Relaxed structures: Im-3m K(111) on R-3m Sb(0001)

1 cell of K(111) on 3 of Sb(0001), with [1-10] along [10-10]; the film is strained by +0.0% and +0.0% in the plane and +0.1% along its normal. The learned potential PET-MAD placed the film on the substrate, for up to three pairs of terminations. DFT then relaxed up to 6 Å on each side of the interface, with the rest of the substrate held and the rest of the film rigid, and the same atoms of each slab alone.

The interface (K8Sb24), relaxed in r2SCAN+rVV10:
32
Lattice="0 7.4992 0 -6.4945 -3.7496 0 0 0 38.4" pbc="T T F"
Sb -6.494 -3.745 7.043
Sb -4.329 0.005 7.043
Sb -2.164 3.755 7.043
Sb -4.327 -2.495 8.544
Sb -6.492 1.255 8.544
Sb -2.162 1.255 8.544
Sb -6.49 -1.246 10.864
Sb -2.16 -1.246 10.864
Sb -4.325 2.503 10.864
Sb -4.33 0 12.354
Sb 0 0 12.354
Sb -2.165 3.75 12.354
Sb -4.33 -2.5 14.616
Sb -2.165 1.25 14.616
Sb 0 4.999 14.616
Sb -2.173 -1.244 16.121
Sb -4.337 2.501 16.122
Sb -0.005 2.499 16.121
Sb -4.334 -0.002 18.332
Sb -6.49 3.736 18.331
Sb -2.151 3.752 18.31
Sb -2.171 1.27 19.816
Sb -4.322 4.99 19.817
Sb -0.02 4.991 19.859
K -4.277 -0.045 22.356
K -0.018 0.075 22.363
K -2.213 3.72 22.479
K -6.068 1.547 25.892
K -3.923 -2.206 26.837
K -1.753 1.549 28.588
K -6.071 1.559 29.92
K -3.901 -2.182 31.251

The strained slab of Im-3m K(111) alone (K8), relaxed in r2SCAN+rVV10:
8
Lattice="0 7.4992 0 -6.4945 -3.7496 0 0 0 24" pbc="T T F"
K -6.062 1.549 6.932
K -3.914 -2.214 8.182
K -1.759 1.532 9.582
K -6.091 1.533 11.322
K -3.927 -2.216 12.655
K -1.757 1.539 14.406
K -6.074 1.548 15.737
K -3.905 -2.193 17.068
